Relaxed structures: Fm-3m Co2FeSi(110) on Im-3m W(110)

2 cells of Co2FeSi(110) on 6 of W(110), with [001] along [1-1-1]; the film is strained by −2.1% and −2.1% in the plane and +2.3% along its normal. The learned potential PET-MAD placed the film on the substrate, for up to three pairs of terminations. DFT then relaxed up to 6 Å on each side of the interface, with the rest of the substrate held and the rest of the film rigid, and the same atoms of each slab alone.

The interface (24 Co, 12 Fe, 12 Si and 36 W atoms), relaxed in r2SCAN+rVV10:
84
Lattice="-5.4713 0 0 0 -7.7376 0 0 0 38.4" pbc="T T F"
W -4.559 -6.445 7.514
W -1.823 -6.445 7.514
W -5.47 -3.866 7.514
W -2.735 -3.866 7.514
W -3.647 -1.287 7.514
W -0.911 -1.287 7.514
W -5.47 -7.736 9.665
W -2.734 -7.736 9.665
W -3.646 -5.157 9.665
W -0.911 -5.157 9.665
W -4.558 -2.578 9.665
W -1.823 -2.578 9.665
W -4.559 -6.448 11.893
W -1.824 -6.448 11.893
W -2.736 -3.869 11.893
W 0 -3.869 11.893
W -3.647 -1.29 11.893
W -0.912 -1.29 11.893
W -3.644 -5.159 14.127
W -0.908 -5.16 14.131
W -4.563 -2.579 14.127
W -1.827 -2.577 14.131
W -5.471 0 14.123
W -2.736 0 14.123
W -4.559 -6.451 16.364
W -1.823 -6.449 16.362
W -5.469 -3.871 16.354
W -2.738 -3.867 16.354
W -3.648 -1.287 16.364
W -0.913 -1.289 16.362
W -2.722 -7.733 18.617
W -3.726 -5.202 18.567
W -0.977 -5.156 18.586
W -1.759 -2.582 18.586
W -4.482 -2.536 18.567
W -0.013 -0.005 18.617
Fe -4.102 -7.737 20.8
Co -5.418 -5.816 20.845
Co -2.677 -5.808 20.839
Fe -4.102 -3.868 20.792
Si -1.366 -3.868 20.842
Co -2.787 -1.92 20.846
Co -0.056 -1.928 20.84
Si -1.367 -7.737 20.867
Co -2.741 -7.734 22.846
Si -4.086 -5.799 22.804
Fe -1.349 -5.804 22.814
Co -5.467 -3.866 22.841
Co -2.736 -3.87 22.841
Si -4.118 -1.937 22.804
Fe -1.384 -1.932 22.815
Co -5.463 -0.002 22.846
Fe -4.102 -7.737 24.826
Si -1.366 -7.737 24.828
Co -5.47 -5.803 24.828
Co -2.727 -5.804 24.826
Fe -4.102 -3.868 24.819
Si -1.366 -3.868 24.825
Co -2.734 -1.933 24.828
Co -0.005 -1.932 24.826
Co -5.47 -7.737 26.818
Co -2.734 -7.737 26.818
Si -4.102 -5.802 26.818
Fe -1.366 -5.802 26.818
Co -5.47 -3.868 26.818
Co -2.734 -3.868 26.818
Si -4.102 -1.933 26.818
Fe -1.366 -1.933 26.818
Fe -4.102 -7.737 28.839
Si -1.366 -7.737 28.839
Co -5.47 -5.802 28.839
Co -2.734 -5.802 28.839
Fe -4.102 -3.868 28.839
Si -1.366 -3.868 28.839
Co -5.47 -1.933 28.839
Co -2.734 -1.933 28.839
Co -5.47 -7.737 30.859
Co -2.734 -7.737 30.859
Si -4.102 -5.802 30.859
Fe -1.366 -5.802 30.859
Co -5.47 -3.868 30.859
Co -2.734 -3.868 30.859
Si -4.102 -1.933 30.859
Fe -1.366 -1.933 30.859

The strained slab of Fm-3m Co2FeSi(110) alone (24 Co, 12 Fe and 12 Si atoms), relaxed in r2SCAN+rVV10:
48
Lattice="-5.4713 0 0 0 -7.7376 0 0 0 24" pbc="T T F"
Fe -4.101 -3.87 6.977
Si -1.366 -3.87 6.969
Fe -4.101 -0.001 6.977
Si -1.366 -0.001 6.969
Co -2.688 -5.804 7.104
Co -0.044 -5.804 7.103
Co -2.688 -1.935 7.104
Co -0.044 -1.935 7.103
Si -4.102 -5.804 8.97
Fe -1.366 -5.804 9.028
Co -5.457 -3.87 9.036
Co -2.746 -3.87 9.036
Si -4.102 -1.935 8.97
Fe -1.366 -1.935 9.028
Co -5.457 -0.001 9.036
Co -2.746 -0.001 9.036
Co -5.468 -5.803 11.029
Co -2.735 -5.803 11.028
Fe -4.101 -3.869 11.008
Si -1.366 -3.869 11.011
Co -5.468 -1.935 11.029
Co -2.735 -1.935 11.028
Fe -4.101 0 11.008
Si -1.366 0 11.011
Si -4.102 -5.803 13.01
Fe -1.366 -5.803 13.01
Co -5.47 -3.869 13.01
Co -2.734 -3.869 13.01
Si -4.102 -1.935 13.01
Fe -1.366 -1.935 13.01
Co -5.47 0 13.01
Co -2.734 0 13.01
Co -5.47 -5.803 15.031
Co -2.734 -5.803 15.031
Fe -4.102 -3.869 15.031
Si -1.366 -3.869 15.031
Co -5.47 -1.935 15.031
Co -2.734 -1.935 15.031
Fe -4.102 0 15.031
Si -1.366 0 15.031
Si -4.102 -5.803 17.051
Fe -1.366 -5.803 17.051
Co -5.47 -3.869 17.051
Co -2.734 -3.869 17.051
Si -4.102 -1.935 17.051
Fe -1.366 -1.935 17.051
Co -5.47 0 17.051
Co -2.734 0 17.051
